Relaxed crystal structures

WNi2 (Immm), relaxed in revTPSS:
{"group": "Immm", "cell": {"a": 2.625, "b": 3.581, "c": 7.632}, "sites": [["W", "2a", 0, 0, 0], ["Ni", "4i", 0, 0, 0.3307]]}
